Relaxed crystal structures

KBr (Pm-3m), relaxed in r2SCAN:
{"group": "Pm-3m", "cell": {"a": 3.976}, "sites": [["K", "1a", 0, 0, 0], ["Br", "1b", 0.5, 0.5, 0.5]]}

CaTe (Pm-3m), relaxed in r2SCAN:
{"group": "Pm-3m", "cell": {"a": 3.918}, "sites": [["Ca", "1a", 0, 0, 0], ["Te", "1b", 0.5, 0.5, 0.5]]}
